Relaxed crystal structures

B96CO15 (R3m), relaxed in r2SCAN:
{"group": "R3m", "cell": {"a": 10.765, "c": 24.547}, "sites": [["C", "3a", 0, 0, 0.0649], ["O", "3a", 0, 0, 0.5608], ["O", "3a", 0, 0, 0.9401], ["O", "3a", 0, 0, 0.4394], ["O", "9b", 0.5, 0.5, 0.061], ["O", "9b", 0.4999, 0.5001, 0.5611], ["O", "9b", 0.5, 0.5, 0.9389], ["O", "9b", 0.5001, 0.4999, 0.4385], ["B", "9b", 0.0553, 0.9447, 0.1934], ["B", "9b", 0.5554, 0.4446, 0.1939], ["B", "18c", 0.5552, 0.945, 0.1937], ["B", "9b", 0.0551, 0.9449, 0.6937], ["B", "9b", 0.5557, 0.4443, 0.6935], ["B", "18c", 0.5575, 0.9471, 0.6937], ["B", "9b", 0.9448, 0.0552, 0.8064], ["B", "9b", 0.445, 0.555, 0.8061], ["B", "18c", 0.4443, 0.0556, 0.8062], ["B", "9b", 0.9449, 0.0551, 0.306], ["B", "9b", 0.4446, 0.5554, 0.3063], ["B", "18c", 0.4441, 0.0544, 0.3064], ["B", "9b", 0.0809, 0.9191, 0.0696], ["B", "9b", 0.5791, 0.4209, 0.0702], ["B", "18c", 0.5775, 0.9203, 0.0704], ["B", "9b", 0.0791, 0.9209, 0.5702], ["B", "9b", 0.5791, 0.4209, 0.57], ["B", "18c", 0.579, 0.9208, 0.5703], ["B", "9b", 0.9208, 0.0792, 0.9302], ["B", "9b", 0.4209, 0.5791, 0.9295], ["B", "18c", 0.4211, 0.0792, 0.9297], ["B", "9b", 0.9211, 0.0789, 0.4299], ["B", "9b", 0.421, 0.579, 0.4298], ["B", "18c", 0.4185, 0.0772, 0.4292]]}

NiB144O23 (P3m1), relaxed in r2SCAN:
{"group": "P3m1", "cell": {"a": 10.756, "c": 12.292}, "sites": [["Ni", "1a", 0, 0, 0.0535], ["O", "1a", 0, 0, 0.8779], ["O", "3d", 0.5, 0.5, 0.1223], ["O", "3d", 0.5, 0.5, 0.8779], ["O", "1b", "1/3", "2/3", 0.4557], ["O", "1b", "1/3", "2/3", 0.2126], ["O", "3d", 0.8333, 0.1667, 0.4554], ["O", "3d", 0.8333, 0.1667, 0.2108], ["O", "1c", "2/3", "1/3", 0.7888], ["O", "1c", "2/3", "1/3", 0.5447], ["O", "3d", 0.1667, 0.8333, 0.7883], ["O", "3d", 0.1667, 0.8333, 0.5449], ["B", "3d", 0.0552, 0.9448, 0.3877], ["B", "3d", 0.5552, 0.4448, 0.3874], ["B", "6e", 0.5551, 0.9446, 0.3877], ["B", "3d", 0.9448, 0.0552, 0.6126], ["B", "3d", 0.4448, 0.5552, 0.6127], ["B", "6e", 0.4449, 0.0553, 0.6125], ["B", "3d", 0.0805, 0.9195, 0.1426], ["B", "3d", 0.5791, 0.4209, 0.1406], ["B", "6e", 0.5783, 0.9206, 0.1409], ["B", "3d", 0.9196, 0.0804, 0.8578], ["B", "3d", 0.4208, 0.5792, 0.8595], ["B", "6e", 0.4212, 0.0791, 0.8594], ["B", "3d", 0.3886, 0.6114, 0.7206], ["B", "3d", 0.8883, 0.1117, 0.7202], ["B", "6e", 0.8884, 0.611, 0.7205], ["B", "3d", 0.2782, 0.7218, 0.9458], ["B", "3d", 0.7781, 0.2219, 0.9461], ["B", "6e", 0.7775, 0.7216, 0.9459], ["B", "3d", 0.4124, 0.5876, 0.474], ["B", "3d", 0.9125, 0.0875, 0.4738], ["B", "6e", 0.9124, 0.5876, 0.4737], ["B", "3d", 0.2544, 0.7456, 0.1935], ["B", "3d", 0.7544, 0.2456, 0.193], ["B", "6e", 0.7535, 0.7454, 0.1934], ["B", "3d", 0.7219, 0.2781, 0.0542], ["B", "3d", 0.2225, 0.7775, 0.0541], ["B", "6e", 0.2228, 0.2797, 0.0549], ["B", "3d", 0.6114, 0.3886, 0.2793], ["B", "3d", 0.1112, 0.8888, 0.2793], ["B", "6e", 0.1113, 0.3887, 0.2796], ["B", "3d", 0.7457, 0.2543, 0.8071], ["B", "3d", 0.2459, 0.7541, 0.807], ["B", "6e", 0.2463, 0.255, 0.8066], ["B", "3d", 0.5876, 0.4124, 0.5261], ["B", "3d", 0.0876, 0.9124, 0.5263], ["B", "6e", 0.0876, 0.4124, 0.5263]]}

RuB144O23 (P3m1), relaxed in r2SCAN:
{"group": "P3m1", "cell": {"a": 10.761, "c": 12.31}, "sites": [["Ru", "1a", 0, 0, 0.039], ["O", "1a", 0, 0, 0.8686], ["O", "3d", 0.5, 0.5, 0.1226], ["O", "3d", 0.5, 0.5, 0.8777], ["O", "1b", "1/3", "2/3", 0.456], ["O", "1b", "1/3", "2/3", 0.2119], ["O", "3d", 0.8334, 0.1666, 0.4556], ["O", "3d", 0.8332, 0.1668, 0.2118], ["O", "1c", "2/3", "1/3", 0.7896], ["O", "1c", "2/3", "1/3", 0.5446], ["O", "3d", 0.1668, 0.8332, 0.7875], ["O", "3d", 0.1666, 0.8334, 0.5449], ["B", "3d", 0.0553, 0.9447, 0.3876], ["B", "3d", 0.5552, 0.4448, 0.3874], ["B", "6e", 0.5548, 0.9445, 0.388], ["B", "3d", 0.9448, 0.0552, 0.6122], ["B", "3d", 0.4448, 0.5552, 0.6127], ["B", "6e", 0.4452, 0.0554, 0.6122], ["B", "3d", 0.0806, 0.9194, 0.1451], ["B", "3d", 0.5791, 0.4209, 0.1408], ["B", "6e", 0.578, 0.9206, 0.1414], ["B", "3d", 0.9187, 0.0813, 0.8544], ["B", "3d", 0.4208, 0.5792, 0.8596], ["B", "6e", 0.4213, 0.0791, 0.8591], ["B", "3d", 0.3886, 0.6114, 0.7207], ["B", "3d", 0.8875, 0.1125, 0.7187], ["B", "6e", 0.888, 0.61, 0.7201], ["B", "3d", 0.278, 0.722, 0.946], ["B", "3d", 0.7784, 0.2216, 0.946], ["B", "6e", 0.7778, 0.7224, 0.9454], ["B", "3d", 0.4124, 0.5876, 0.4743], ["B", "3d", 0.9125, 0.0875, 0.4735], ["B", "6e", 0.9124, 0.5876, 0.4737], ["B", "3d", 0.2544, 0.7456, 0.1941], ["B", "3d", 0.7544, 0.2456, 0.1932], ["B", "6e", 0.7526, 0.7446, 0.1945], ["B", "3d", 0.722, 0.278, 0.0543], ["B", "3d", 0.222, 0.778, 0.0543], ["B", "6e", 0.2226, 0.2785, 0.0558], ["B", "3d", 0.6115, 0.3885, 0.2793], ["B", "3d", 0.1117, 0.8883, 0.28], ["B", "6e", 0.1115, 0.3896, 0.28], ["B", "3d", 0.7457, 0.2543, 0.807], ["B", "3d", 0.246, 0.754, 0.807], ["B", "6e", 0.2471, 0.2558, 0.8056], ["B", "3d", 0.5876, 0.4124, 0.5259], ["B", "3d", 0.0876, 0.9124, 0.526], ["B", "6e", 0.0876, 0.4124, 0.5264]]}

BeB144O23 (Cm), relaxed in r2SCAN:
{"group": "Cm", "cell": {"a": 18.714, "b": 10.697, "c": 12.27, "beta": 90.07}, "sites": [["Be", "2a", 0.0085, 0, 0.0453], ["O", "2a", 0.0002, 0, 0.8961], ["O", "2a", 0.4994, 0, 0.1209], ["O", "4b", 0.2504, 0.2511, 0.1226], ["O", "2a", 0.5005, 0, 0.8779], ["O", "4b", 0.25, 0.2496, 0.8775], ["O", "2a", 0.3335, 0, 0.4551], ["O", "2a", 0.8336, 0, 0.456], ["O", "4b", 0.5836, 0.2499, 0.455], ["O", "2a", 0.3357, 0, 0.2122], ["O", "2a", 0.8289, 0, 0.2153], ["O", "4b", 0.5826, 0.2537, 0.2081], ["O", "2a", 0.6666, 0, 0.7868], ["O", "2a", 0.1682, 0, 0.7888], ["O", "4b", 0.9175, 0.2491, 0.7897], ["O", "2a", 0.6661, 0, 0.5448], ["O", "2a", 0.1662, 0, 0.5447], ["O", "4b", 0.9161, 0.2501, 0.545], ["B", "2a", 0.0552, 0, 0.3854], ["B", "2a", 0.5546, 0, 0.3872], ["B", "4b", 0.3048, 0.2501, 0.3875], ["B", "4b", 0.9719, 0.0823, 0.3885], ["B", "4b", 0.4724, 0.0838, 0.3866], ["B", "4b", 0.2221, 0.3332, 0.3874], ["B", "4b", 0.7223, 0.3331, 0.3872], ["B", "2a", 0.9452, 0, 0.6136], ["B", "2a", 0.4449, 0, 0.6122], ["B", "4b", 0.1948, 0.2499, 0.6126], ["B", "4b", 0.0276, 0.0828, 0.6122], ["B", "4b", 0.5273, 0.0833, 0.6126], ["B", "4b", 0.2776, 0.333, 0.6126], ["B", "4b", 0.7775, 0.3331, 0.6126], ["B", "2a", 0.0855, 0, 0.1313], ["B", "2a", 0.5782, 0, 0.1401], ["B", "4b", 0.3282, 0.2499, 0.1414], ["B", "4b", 0.9526, 0.0981, 0.1435], ["B", "4b", 0.4609, 0.1227, 0.1405], ["B", "4b", 0.2092, 0.3682, 0.1409], ["B", "4b", 0.7129, 0.3686, 0.1404], ["B", "2a", 0.9188, 0, 0.8631], ["B", "2a", 0.4217, 0, 0.8593], ["B", "4b", 0.1713, 0.2505, 0.8587], ["B", "4b", 0.0415, 0.1199, 0.8612], ["B", "4b", 0.5399, 0.1189, 0.8602], ["B", "4b", 0.2889, 0.3683, 0.859], ["B", "4b", 0.7907, 0.3685, 0.8596], ["B", "2a", 0.3891, 0, 0.7202], ["B", "2a", 0.8896, 0, 0.7224], ["B", "4b", 0.6385, 0.2507, 0.7203], ["B", "4b", 0.3065, 0.0831, 0.7206], ["B", "4b", 0.8063, 0.0831, 0.7208], ["B", "4b", 0.5559, 0.335, 0.7213], ["B", "4b", 0.0556, 0.3319, 0.721], ["B", "2a", 0.2811, 0, 0.9461], ["B", "2a", 0.7763, 0, 0.9456], ["B", "4b", 0.5291, 0.2516, 0.9471], ["B", "4b", 0.3627, 0.0839, 0.9457], ["B", "4b", 0.8582, 0.0829, 0.9465], ["B", "4b", 0.6138, 0.3325, 0.9454], ["B", "4b", 0.1112, 0.3331, 0.9461], ["B", "2a", 0.4124, 0, 0.4729], ["B", "2a", 0.9125, 0, 0.475], ["B", "4b", 0.6625, 0.2501, 0.4736], ["B", "4b", 0.2936, 0.1184, 0.4737], ["B", "4b", 0.7935, 0.1182, 0.4738], ["B", "4b", 0.5437, 0.3685, 0.473], ["B", "4b", 0.0436, 0.3683, 0.4736], ["B", "2a", 0.2563, 0, 0.1936], ["B", "2a", 0.7514, 0, 0.194], ["B", "4b", 0.5036, 0.2582, 0.1928], ["B", "4b", 0.3737, 0.1202, 0.1929], ["B", "4b", 0.8688, 0.1177, 0.1946], ["B", "4b", 0.6249, 0.3712, 0.189], ["B", "4b", 0.1213, 0.3668, 0.1924], ["B", "2a", 0.7206, 0, 0.0544], ["B", "2a", 0.2268, 0, 0.0541], ["B", "4b", 0.9714, 0.2395, 0.055], ["B", "4b", 0.6385, 0.083, 0.0543], ["B", "4b", 0.1452, 0.083, 0.0519], ["B", "4b", 0.8896, 0.3289, 0.0537], ["B", "4b", 0.386, 0.3367, 0.0561], ["B", "2a", 0.61, 0, 0.279], ["B", "2a", 0.1112, 0, 0.2748], ["B", "4b", 0.8611, 0.2492, 0.2799], ["B", "4b", 0.6922, 0.0834, 0.2794], ["B", "4b", 0.1948, 0.0828, 0.2786], ["B", "4b", 0.9451, 0.3293, 0.2785], ["B", "4b", 0.4432, 0.338, 0.2788], ["B", "2a", 0.7456, 0, 0.8061], ["B", "2a", 0.2473, 0, 0.8075], ["B", "4b", 0.9962, 0.2491, 0.808], ["B", "4b", 0.627, 0.1186, 0.8067], ["B", "4b", 0.1282, 0.118, 0.807], ["B", "4b", 0.8779, 0.3683, 0.8069], ["B", "4b", 0.377, 0.3682, 0.8084], ["B", "2a", 0.5872, 0, 0.5263], ["B", "2a", 0.0874, 0, 0.5251], ["B", "4b", 0.8372, 0.25, 0.5263], ["B", "4b", 0.7061, 0.1183, 0.5263], ["B", "4b", 0.2062, 0.1183, 0.5261], ["B", "4b", 0.9561, 0.3684, 0.5259], ["B", "4b", 0.4562, 0.3683, 0.5267]]}

SiB144O23 (P3m1), no spin, relaxed in r2SCAN:
{"group": "P3m1", "cell": {"a": 10.806, "c": 12.266}, "sites": [["Si", "1a", 0, 0, 0.1019], ["O", "1a", 0, 0, 0.888], ["O", "3d", 0.5001, 0.4999, 0.123], ["O", "3d", 0.5001, 0.4999, 0.877], ["O", "1b", "1/3", "2/3", 0.4569], ["O", "1b", "1/3", "2/3", 0.2175], ["O", "3d", 0.8333, 0.1667, 0.4555], ["O", "3d", 0.8337, 0.1663, 0.2074], ["O", "1c", "2/3", "1/3", 0.7874], ["O", "1c", "2/3", "1/3", 0.5444], ["O", "3d", 0.1665, 0.8335, 0.7897], ["O", "3d", 0.1666, 0.8334, 0.5444], ["B", "3d", 0.0554, 0.9446, 0.3854], ["B", "3d", 0.5551, 0.4449, 0.3875], ["B", "6e", 0.5545, 0.9446, 0.3882], ["B", "3d", 0.945, 0.055, 0.6122], ["B", "3d", 0.445, 0.555, 0.613], ["B", "6e", 0.4448, 0.0552, 0.6129], ["B", "3d", 0.0926, 0.9074, 0.1382], ["B", "3d", 0.5793, 0.4207, 0.1405], ["B", "6e", 0.5739, 0.9187, 0.1415], ["B", "3d", 0.9199, 0.0801, 0.862], ["B", "3d", 0.4209, 0.5791, 0.8587], ["B", "6e", 0.4215, 0.0796, 0.8591], ["B", "3d", 0.3885, 0.6115, 0.7203], ["B", "3d", 0.8892, 0.1108, 0.7213], ["B", "6e", 0.8887, 0.6122, 0.7206], ["B", "3d", 0.2791, 0.7209, 0.9445], ["B", "3d", 0.7776, 0.2224, 0.9458], ["B", "6e", 0.7755, 0.7192, 0.9469], ["B", "3d", 0.4125, 0.5875, 0.4747], ["B", "3d", 0.9125, 0.0875, 0.4727], ["B", "6e", 0.9124, 0.5875, 0.4739], ["B", "3d", 0.2556, 0.7444, 0.195], ["B", "3d", 0.7544, 0.2456, 0.1924], ["B", "6e", 0.7478, 0.7416, 0.1918], ["B", "3d", 0.7215, 0.2785, 0.0538], ["B", "3d", 0.2263, 0.7737, 0.0543], ["B", "6e", 0.2296, 0.291, 0.0527], ["B", "3d", 0.6115, 0.3885, 0.2793], ["B", "3d", 0.1134, 0.8866, 0.2784], ["B", "6e", 0.1123, 0.3911, 0.2803], ["B", "3d", 0.7457, 0.2543, 0.8065], ["B", "3d", 0.2458, 0.7542, 0.8068], ["B", "6e", 0.2458, 0.2542, 0.8078], ["B", "3d", 0.5876, 0.4124, 0.5264], ["B", "3d", 0.0875, 0.9125, 0.5254], ["B", "6e", 0.0875, 0.4124, 0.5267]]}

B144O23S (P3m1), no spin, relaxed in r2SCAN:
{"group": "P3m1", "cell": {"a": 10.783, "c": 12.286}, "sites": [["S", "1a", 0, 0, 0.0853], ["O", "1a", 0, 0, 0.8651], ["O", "3d", 0.5, 0.5, 0.1232], ["O", "3d", 0.5, 0.5, 0.8779], ["O", "1b", "1/3", "2/3", 0.4566], ["O", "1b", "1/3", "2/3", 0.2167], ["O", "3d", 0.8333, 0.1667, 0.4554], ["O", "3d", 0.8336, 0.1664, 0.2093], ["O", "1c", "2/3", "1/3", 0.7897], ["O", "1c", "2/3", "1/3", 0.5445], ["O", "3d", 0.1666, 0.8334, 0.7883], ["O", "3d", 0.1666, 0.8334, 0.5446], ["B", "3d", 0.0552, 0.9448, 0.3865], ["B", "3d", 0.5551, 0.4449, 0.3875], ["B", "6e", 0.5547, 0.9446, 0.3882], ["B", "3d", 0.9448, 0.0552, 0.6123], ["B", "3d", 0.4449, 0.5551, 0.613], ["B", "6e", 0.4451, 0.0554, 0.6127], ["B", "3d", 0.0876, 0.9124, 0.1409], ["B", "3d", 0.5792, 0.4208, 0.1405], ["B", "6e", 0.5757, 0.9194, 0.1415], ["B", "3d", 0.9207, 0.0793, 0.8575], ["B", "3d", 0.4209, 0.5791, 0.8592], ["B", "6e", 0.4209, 0.0791, 0.8595], ["B", "3d", 0.3885, 0.6115, 0.7207], ["B", "3d", 0.8877, 0.1123, 0.7197], ["B", "6e", 0.888, 0.6106, 0.7206], ["B", "3d", 0.2787, 0.7213, 0.9453], ["B", "3d", 0.7785, 0.2215, 0.9461], ["B", "6e", 0.7775, 0.7224, 0.9463], ["B", "3d", 0.4124, 0.5876, 0.4746], ["B", "3d", 0.9125, 0.0875, 0.4732], ["B", "6e", 0.9124, 0.5876, 0.474], ["B", "3d", 0.2553, 0.7447, 0.1949], ["B", "3d", 0.7543, 0.2457, 0.1927], ["B", "6e", 0.7503, 0.7431, 0.193], ["B", "3d", 0.7218, 0.2782, 0.0538], ["B", "3d", 0.2252, 0.7748, 0.0551], ["B", "6e", 0.2269, 0.2873, 0.0538], ["B", "3d", 0.6115, 0.3885, 0.2794], ["B", "3d", 0.1127, 0.8873, 0.2795], ["B", "6e", 0.1121, 0.3902, 0.2805], ["B", "3d", 0.7457, 0.2543, 0.8073], ["B", "3d", 0.2457, 0.7543, 0.8069], ["B", "6e", 0.2463, 0.2545, 0.8066], ["B", "3d", 0.5876, 0.4124, 0.5263], ["B", "3d", 0.0875, 0.9125, 0.5258], ["B", "6e", 0.0875, 0.4123, 0.5267]]}

ZnB144O23 (Cm), no spin, relaxed in r2SCAN:
{"group": "Cm", "cell": {"a": 18.75, "b": 10.713, "c": 12.295, "beta": 90.04}, "sites": [["Zn", "2a", 0.0085, 0, 0.0445], ["O", "2a", -0.0005, 0, 0.8798], ["O", "2a", 0.4994, 0, 0.1215], ["O", "4b", 0.2505, 0.2512, 0.123], ["O", "2a", 0.5004, 0, 0.8777], ["O", "4b", 0.2499, 0.2496, 0.8772], ["O", "2a", 0.3336, 0, 0.4559], ["O", "2a", 0.8337, 0, 0.4561], ["O", "4b", 0.5836, 0.2499, 0.4552], ["O", "2a", 0.3357, 0, 0.2135], ["O", "2a", 0.8287, 0, 0.2153], ["O", "4b", 0.5826, 0.2535, 0.2082], ["O", "2a", 0.6666, 0, 0.788], ["O", "2a", 0.1683, 0, 0.7877], ["O", "4b", 0.9175, 0.2492, 0.7886], ["O", "2a", 0.6661, 0, 0.5444], ["O", "2a", 0.1662, 0, 0.5446], ["O", "4b", 0.9162, 0.25, 0.5448], ["B", "2a", 0.0554, 0, 0.3856], ["B", "2a", 0.5546, 0, 0.3872], ["B", "4b", 0.3048, 0.2497, 0.3881], ["B", "4b", 0.972, 0.0824, 0.3884], ["B", "4b", 0.4724, 0.0836, 0.3869], ["B", "4b", 0.2222, 0.3332, 0.3874], ["B", "4b", 0.7227, 0.3331, 0.388], ["B", "2a", 0.9451, 0, 0.6133], ["B", "2a", 0.445, 0, 0.6121], ["B", "4b", 0.1949, 0.2502, 0.6123], ["B", "4b", 0.0276, 0.0829, 0.612], ["B", "4b", 0.5274, 0.083, 0.6123], ["B", "4b", 0.2773, 0.3331, 0.6123], ["B", "4b", 0.7775, 0.333, 0.6128], ["B", "2a", 0.0908, 0, 0.1368], ["B", "2a", 0.5782, 0, 0.1402], ["B", "4b", 0.328, 0.2495, 0.1419], ["B", "4b", 0.9508, 0.1054, 0.1466], ["B", "4b", 0.4606, 0.1217, 0.1408], ["B", "4b", 0.2092, 0.3682, 0.1408], ["B", "4b", 0.7137, 0.3683, 0.1409], ["B", "2a", 0.9183, 0, 0.8586], ["B", "2a", 0.4217, 0, 0.859], ["B", "4b", 0.1712, 0.2504, 0.8583], ["B", "4b", 0.0414, 0.1204, 0.8571], ["B", "4b", 0.5398, 0.1189, 0.8599], ["B", "4b", 0.289, 0.3683, 0.8588], ["B", "4b", 0.7906, 0.3685, 0.8593], ["B", "2a", 0.3891, 0, 0.7202], ["B", "2a", 0.8882, 0, 0.7206], ["B", "4b", 0.6387, 0.2497, 0.7198], ["B", "4b", 0.3065, 0.0831, 0.7206], ["B", "4b", 0.8056, 0.0831, 0.7203], ["B", "4b", 0.5564, 0.3332, 0.7197], ["B", "4b", 0.0559, 0.333, 0.7204], ["B", "2a", 0.2811, 0, 0.9458], ["B", "2a", 0.7767, 0, 0.9455], ["B", "4b", 0.5287, 0.2525, 0.9465], ["B", "4b", 0.3625, 0.0837, 0.9454], ["B", "4b", 0.8588, 0.083, 0.946], ["B", "4b", 0.6137, 0.3336, 0.945], ["B", "4b", 0.111, 0.3323, 0.9459], ["B", "2a", 0.4125, 0, 0.4732], ["B", "2a", 0.9126, 0, 0.4749], ["B", "4b", 0.6626, 0.2501, 0.4736], ["B", "4b", 0.2936, 0.1184, 0.4744], ["B", "4b", 0.7936, 0.1183, 0.4738], ["B", "4b", 0.5437, 0.3686, 0.473], ["B", "4b", 0.0436, 0.3683, 0.4735], ["B", "2a", 0.2568, 0, 0.1945], ["B", "2a", 0.7513, 0, 0.1938], ["B", "4b", 0.5033, 0.2571, 0.1929], ["B", "4b", 0.3735, 0.1196, 0.1936], ["B", "4b", 0.8679, 0.1189, 0.1959], ["B", "4b", 0.6263, 0.3703, 0.1905], ["B", "4b", 0.1213, 0.3669, 0.1924], ["B", "2a", 0.7207, 0, 0.0542], ["B", "2a", 0.2278, 0, 0.0546], ["B", "4b", 0.9707, 0.2425, 0.0553], ["B", "4b", 0.6384, 0.0832, 0.0541], ["B", "4b", 0.1466, 0.0833, 0.0526], ["B", "4b", 0.8892, 0.3305, 0.0541], ["B", "4b", 0.3858, 0.3351, 0.0564], ["B", "2a", 0.6101, 0, 0.2789], ["B", "2a", 0.1128, 0, 0.2765], ["B", "4b", 0.8606, 0.2504, 0.2806], ["B", "4b", 0.6922, 0.0834, 0.2794], ["B", "4b", 0.1959, 0.083, 0.2796], ["B", "4b", 0.9449, 0.3302, 0.2789], ["B", "4b", 0.4425, 0.3364, 0.2801], ["B", "2a", 0.7455, 0, 0.8063], ["B", "2a", 0.2473, 0, 0.8072], ["B", "4b", 0.9963, 0.2498, 0.8067], ["B", "4b", 0.627, 0.1185, 0.8067], ["B", "4b", 0.1284, 0.1184, 0.8058], ["B", "4b", 0.8779, 0.3683, 0.8066], ["B", "4b", 0.3765, 0.368, 0.807], ["B", "2a", 0.5872, 0, 0.5259], ["B", "2a", 0.0873, 0, 0.5251], ["B", "4b", 0.8372, 0.2499, 0.5264], ["B", "4b", 0.7061, 0.1183, 0.526], ["B", "4b", 0.2062, 0.1183, 0.5264], ["B", "4b", 0.9561, 0.3683, 0.5259], ["B", "4b", 0.4562, 0.3684, 0.5265]]}
